Relaxed structures: Pbam Ca2SnO4(010) on R3m MoS2(0001)

1 cell of Ca2SnO4(010) on 2 of MoS2(0001), with [001] along [1-210]; the film is strained by −2.8% and −4.2% in the plane and +3.8% along its normal. The learned potential PET-MAD placed the film on the substrate, for up to three pairs of terminations. DFT then relaxed up to 6 Å on each side of the interface, with the rest of the substrate held and the rest of the film rigid, and the same atoms of each slab alone.

The strained slab of Pbam Ca2SnO4(010) alone (8 Ca, 16 O and 4 Sn atoms), relaxed in r2SCAN+rVV10:
28
Lattice="3.1776 0 0 0 5.5037 0 0 0 32" pbc="T T F"
O 3.176 1.287 6.714
Ca 1.588 2.767 6.719
O 3.176 4.042 7.838
Ca 1.588 0.21 7.969
O 1.587 2.055 9.324
Sn 3.176 3.347 9.766
O 1.587 4.646 10.205
Ca 1.587 0.963 11.561
O 3.176 2.619 11.67
O 3.176 5.37 12.866
Ca 1.586 3.717 12.975
O 1.588 1.886 14.333
Sn 3.176 0.587 14.778
O 1.585 4.791 15.223
Ca 1.586 2.958 16.58
O 3.175 1.306 16.689
O 3.175 4.058 17.89
Ca 1.587 0.206 17.998
O 1.585 2.038 19.356
Sn 3.175 3.337 19.801
O 1.587 4.64 20.208
Ca 1.586 0.955 21.543
O 3.174 2.614 21.715
O 3.174 5.349 22.838
Ca 1.586 3.701 23.074
O 1.587 1.902 24.398
Sn 3.175 0.602 24.707
O 1.586 4.958 25.3

The interface (8 Ca, 8 Mo, 16 O, 16 S and 4 Sn atoms), relaxed in r2SCAN+rVV10:
52
Lattice="3.1776 0 0 0 5.5037 0 0 0 56" pbc="T T F"
S 1.587 0.926 6.624
S 3.175 3.678 6.624
Mo 3.175 0.008 8.179
Mo 1.586 2.76 8.179
S 1.587 0.927 9.733
S 3.176 3.679 9.733
S 0 0 12.768
S 1.589 2.752 12.768
Mo 0 1.835 14.322
Mo 1.589 4.586 14.322
S 0 0 15.877
S 1.589 2.752 15.877
S 0 1.835 18.97
S 1.589 4.586 18.97
Mo 1.589 0.917 20.525
Mo 0 3.669 20.525
S 0 1.835 22.08
S 1.589 4.586 22.08
S 1.583 0.889 25.131
S 3.172 3.621 25.158
Mo 1.583 2.698 26.712
Mo 3.172 5.48 26.683
S 1.583 0.858 28.256
S 3.172 3.653 28.252
O 3.172 1.442 30.69
Ca 1.584 2.876 30.851
O 1.584 4.729 32.091
Sn 3.173 0.543 32.501
O 1.584 1.835 33.007
Ca 1.584 3.669 34.341
O 3.173 5.319 34.412
O 3.173 2.568 35.635
Ca 1.584 0.914 35.724
O 1.583 4.599 37.088
Sn 3.173 3.299 37.533
O 1.586 2 37.977
Ca 1.585 0.168 39.335
O 3.173 4.019 39.445
O 3.174 1.266 40.644
Ca 1.584 2.919 40.754
O 1.586 4.751 42.112
Sn 3.174 0.546 42.557
O 1.583 1.846 43.002
Ca 1.584 3.678 44.359
O 3.172 5.325 44.453
Ca 1.585 0.928 45.745
O 3.173 2.574 45.67
O 1.583 4.586 47.063
Sn 3.173 3.296 47.582
O 1.585 1.972 47.991
Ca 1.582 0.094 49.205
O 3.17 4.206 49.392

The strained slab of Pbam Ca2SnO4(010) alone (8 Ca, 16 O and 4 Sn atoms), relaxed in r2SCAN+rVV10:
28
Lattice="3.1776 0 0 0 5.5037 0 0 0 32" pbc="T T F"
O 3.175 1.443 6.641
Ca 1.586 2.835 6.845
O 1.586 4.72 8.044
Sn 3.175 0.534 8.453
O 1.586 1.825 8.973
Ca 1.586 3.665 10.304
O 3.175 5.313 10.365
O 3.175 2.562 11.592
Ca 1.586 0.909 11.681
O 1.585 4.593 13.044
Sn 3.175 3.294 13.489
O 1.588 1.994 13.934
Ca 1.587 0.162 15.292
O 3.175 4.013 15.402
O 3.176 1.261 16.601
Ca 1.586 2.914 16.711
O 1.588 4.745 18.069
Sn 3.176 0.541 18.514
O 1.585 1.84 18.959
Ca 1.586 3.673 20.316
O 3.174 5.32 20.41
O 3.175 2.569 21.626
Ca 1.587 0.923 21.702
O 1.585 4.58 23.02
Sn 3.175 3.291 23.539
O 1.587 1.966 23.948
Ca 1.584 0.088 25.162
O 3.172 4.2 25.349

The interface (8 Ca, 8 Mo, 16 O, 16 S and 4 Sn atoms), relaxed in r2SCAN+rVV10:
52
Lattice="3.1776 0 0 0 5.5037 0 0 0 56" pbc="T T F"
S 1.587 0.926 6.743
S 3.175 3.678 6.743
Mo 3.175 0.008 8.297
Mo 1.586 2.76 8.297
S 1.587 0.927 9.851
S 3.176 3.679 9.851
S 0 0 12.886
S 1.589 2.752 12.886
Mo 0 1.835 14.44
Mo 1.589 4.586 14.44
S 0 0 15.995
S 1.589 2.752 15.995
S 0 1.835 19.089
S 1.589 4.586 19.089
Mo 1.589 0.917 20.643
Mo 0 3.669 20.643
S 0 1.835 22.198
S 1.589 4.586 22.198
S 1.598 0.915 25.244
S 0.009 3.653 25.24
Mo 1.598 2.752 26.806
Mo 0.009 5.484 26.784
S 1.598 0.891 28.332
S 0.009 3.673 28.356
O 0.013 2.179 30.765
Sn 1.602 0.982 31.269
O 0.013 5.189 31.55
Ca 0.013 3.392 32.913
O 1.602 1.727 33.145
O 1.602 4.476 34.268
Ca 0.013 0.636 34.443
O 0.013 2.453 35.772
Sn 1.602 3.753 36.185
O 0.015 5.053 36.63
Ca 0.014 1.381 37.987
O 1.602 3.033 38.097
O 1.603 0.282 39.297
Ca 0.013 4.133 39.407
O 0.015 2.302 40.764
Sn 1.603 1.002 41.209
O 0.012 5.207 41.655
Ca 0.013 3.374 43.011
O 1.602 1.722 43.12
O 1.602 4.473 44.321
Ca 0.014 0.622 44.429
O 0.013 2.45 45.778
Sn 1.602 3.75 46.226
O 0.015 5.045 46.647
Ca 0.013 1.377 48.017
O 1.6 3.053 48.152
O 1.602 0.295 49.267
Ca 0.013 4.321 49.298

The strained slab of Pbam Ca2SnO4(010) alone (8 Ca, 16 O and 4 Sn atoms), relaxed in r2SCAN+rVV10:
28
Lattice="3.1776 0 0 0 5.5037 0 0 0 32" pbc="T T F"
O 0.015 2.135 6.704
Sn 1.604 0.985 7.277
O 0.015 5.192 7.6
Ca 0.015 3.389 8.918
O 1.604 1.739 9.146
O 1.604 4.475 10.278
Ca 0.015 0.633 10.443
O 0.015 2.449 11.78
Sn 1.604 3.751 12.192
O 0.017 5.051 12.637
Ca 0.016 1.379 13.994
O 1.604 3.031 14.104
O 1.605 0.28 15.304
Ca 0.015 4.131 15.414
O 0.017 2.299 16.771
Sn 1.605 1 17.216
O 0.014 5.204 17.662
Ca 0.015 3.372 19.018
O 1.604 1.72 19.128
O 1.604 4.471 20.328
Ca 0.016 0.62 20.437
O 0.015 2.448 21.785
Sn 1.604 3.747 22.233
O 0.017 5.043 22.654
Ca 0.015 1.375 24.024
O 1.602 3.051 24.16
O 1.604 0.293 25.274
Ca 0.015 4.319 25.305
